Relaxed surfaces of Bi3Sb2Te2 (C2/m)

Miller indices refer to the conventional cell with roughly a = 15.6 Å, b = 4.5 Å, c = 7.6 Å, beta = 110.1°. A slab's termination, or an adsorbate's site, needn't be the most stable one. Unless it was free, the lattice is the bulk crystal's, which may come from another functional.

A (20-1) slab (18 Bi, 12 Sb and 12 Te atoms), relaxed in r2SCAN+rVV10:
42
Lattice="9.0027 0 0 -2.1982 8.6214 0 0 0 33.2828" pbc="T T F"
Bi 6.743 8.536 7.628
Te 0.872 2.469 8.688
Te -0.539 6.598 8.821
Sb 5.483 3.629 8.912
Bi 3.137 5.4 8.966
Bi 3.703 1.225 9.057
Sb 4.247 8.153 9.205
Sb 6.412 3.841 11.608
Te 2.101 5.114 11.713
Bi -1.177 6.475 11.745
Bi -0.047 2.286 11.832
Sb 5.426 8.252 11.796
Te 3.055 0.784 11.888
Bi 3.994 3.315 13.513
Bi 2.901 7.6 13.521
Bi 0.125 0.072 15.142
Bi -1.029 4.297 15.128
Te 5.831 1.479 15.213
Te 4.791 5.814 15.18
Sb 1.48 2.706 15.315
Sb 0.343 6.947 15.261
Sb 2.453 2.948 18.022
Sb 1.316 7.189 17.968
Bi 4.87 1.202 18.141
Te 7.008 4.081 18.103
Te 5.968 8.416 18.07
Bi 3.825 5.598 18.155
Bi -0.105 2.295 19.761
Bi -1.198 6.58 19.77
Te 1.94 0.489 21.394
Sb 6.373 1.643 21.487
Bi 3.973 3.42 21.538
Bi 2.843 7.609 21.45
Te 0.695 4.781 21.57
Sb 5.387 6.053 21.675
Sb 7.552 1.742 24.077
Bi 1.292 0.048 24.226
Bi -0.341 4.495 24.317
Sb 6.316 6.266 24.371
Te 3.335 3.297 24.461
Te 1.924 7.425 24.595
Bi 5.056 1.359 25.655

A (10-1) slab (12 Bi, 8 Sb and 8 Te atoms), relaxed in r2SCAN+rVV10 with the first 14 atoms held:
28
Lattice="4.4486 0 0 0 14.7505 0 0 0 27.5642" pbc="T T F"
Sb 2.224 5.286 10.941
Te 2.224 11.708 11.009
Bi 0 3.439 11.684
Bi 0 13.711 11.927
Bi 0 9.232 12.169
Te 2.224 0.963 12.844
Sb 2.224 7.385 12.913
Te 0 3.813 14.72
Sb 0 12.142 14.651
Bi 2.224 10.295 15.395
Bi 2.224 5.816 15.637
Bi 2.224 1.337 15.88
Te 0 7.818 16.555
Sb 0 14.24 16.624
Sb 0 13.287 7.265
Te 0 4.644 7.358
Bi 2.224 11.47 8.1
Bi 2.224 6.532 8.239
Bi 2.224 2.421 8.677
Sb 0 0.514 9.275
Te 0 8.638 9.319
Te 2.224 10.888 18.245
Sb 2.224 4.262 18.289
Bi 0 2.355 18.887
Bi 0 12.994 19.325
Bi 0 8.056 19.464
Te 2.224 0.131 20.207
Sb 2.224 6.239 20.299

A (001) slab (6 Bi, 4 Sb and 4 Te atoms), relaxed in r2SCAN+rVV10 with the first 6 atoms held:
14
Lattice="4.4486 0 0 2.2243 7.7952 0 0 0 26.304" pbc="T T F"
Sb 4.449 2.535 10.52
Sb 4.449 5.32 11.255
Bi 2.224 1.265 12.053
Te 2.224 7.435 14.252
Bi 4.449 5.237 14.398
Te 2.224 3.039 14.544
Te 2.225 4.63 7.403
Te 2.224 0.257 7.63
Bi 4.449 2.415 7.565
Bi 2.225 6.531 9.579
Bi 4.449 1.355 16.753
Sb 4.445 5.267 17.53
Sb 2.225 0.249 18.418
Bi 2.219 3.789 18.766
